Relaxed structures from a DFT study of the reaction Si-H* + ZrCp(NMe2)3 → Si-Zr(C5H5)(NMe2)2* + HNMe2 (ligand exchange on a hydrogen-ended surface) on Si(100)-(2×1), with one H on each dimer atom

They can include metastable forms and reference structures, such as a clean host or a free molecule. Learned potentials proposed many of the starting structures, and made any amorphous part.

A slab (C9H40N2Si56Zr), relaxed in r2SCAN+rVV10 with the first 32 atoms held:
108
Lattice="10.8715 0 0 0 10.8715 0 0 0 30" pbc="T T F"
H 0.806 0.806 6.006
H 6.239 0.804 6
H 1.912 1.912 6.006
H 7.35 1.914 6
H 3.524 3.524 6.006
H 8.957 3.522 6
H 4.63 4.63 6.006
H 10.068 4.632 6
H 0.804 6.239 6
H 6.242 6.242 6.006
H 7.348 7.348 6.006
H 1.914 7.35 6
H 3.522 8.957 6
H 8.959 8.959 6.006
H 4.632 10.068 6
H 10.066 10.066 6.006
Si 0 0 6.928
Si 5.436 0 6.928
Si 2.718 2.718 6.928
Si 8.154 2.718 6.928
Si 0 5.436 6.928
Si 5.436 5.436 6.928
Si 2.718 8.154 6.928
Si 8.154 8.154 6.928
Si 4.077 1.359 8.287
Si 9.513 1.359 8.287
Si 1.359 4.077 8.287
Si 6.795 4.077 8.287
Si 4.077 6.795 8.287
Si 9.513 6.795 8.287
Si 1.359 9.513 8.287
Si 6.795 9.513 8.287
Si 8.131 0.027 9.644
Si 5.463 2.691 9.644
Si 10.846 2.739 9.641
Si 8.176 5.412 9.65
Si 2.697 5.459 9.641
Si 0.019 8.133 9.641
Si 5.412 8.177 9.641
Si 2.747 10.848 9.647
Si 1.353 1.355 10.914
Si 4.08 4.075 10.912
Si 6.793 6.803 10.921
Si 9.511 9.517 10.916
Si 6.8 1.362 11.093
Si 9.504 4.06 11.088
Si 1.356 6.794 11.073
Si 4.094 9.518 11.09
Si 10.868 0 12.238
Si 2.711 2.72 12.22
Si 5.44 5.431 12.23
Si 8.134 8.185 12.235
Si 8.163 2.696 12.517
Si 10.863 5.43 12.463
Si 2.717 8.157 12.465
Si 5.465 10.868 12.505
Si 3.999 1.435 13.703
Si 1.423 4.001 13.71
Si 6.717 4.153 13.742
Si 4.148 6.726 13.698
Si 9.426 6.876 13.676
Si 1.283 9.577 13.713
Si 9.576 1.219 13.766
Si 6.93 9.483 13.789
Si 2.219 0.5 14.921
Si 0.513 2.197 14.921
Si 4.884 3.243 14.921
Si 3.2 4.952 14.919
Si 7.637 5.984 14.915
Si 5.929 7.67 14.909
Si 10.351 8.643 14.903
Si 8.677 10.373 15.163
H 8.618 3.289 16.077
H 10.807 8.111 16.224
H 2.608 0.139 16.323
H 0.178 2.554 16.335
H 5.183 2.86 16.331
H 2.831 5.322 16.32
H 8.031 5.686 16.327
H 5.529 7.974 16.315
H 7.468 1.995 16.417
C 8.018 2.84 16.881
H 7.255 3.564 17.192
H 0.546 9.911 17.39
Zr 8.53 0.402 17.878
N 8.833 2.387 17.984
H 10.197 3.99 17.958
H 5.1 9.534 18.038
H 4.677 1.081 18.216
C 10.774 10.101 18.234
H 9.477 8.288 18.286
H 6.732 8.918 18.276
N 6.559 0.146 18.375
H 6.016 2.159 18.645
C 9.525 3.461 18.647
C 6.028 9.688 18.603
C 9.75 9.242 18.715
C 5.61 1.158 18.791
H 0.598 1.214 18.931
H 8.812 4.2 19.038
C 10.812 0.367 19.061
H 10.113 3.079 19.48
H 5.802 9.522 19.668
C 9.16 9.855 19.842
H 5.351 1.046 19.854
C 9.803 0.23 20.044
H 8.349 9.459 20.433
H 9.564 0.946 20.817
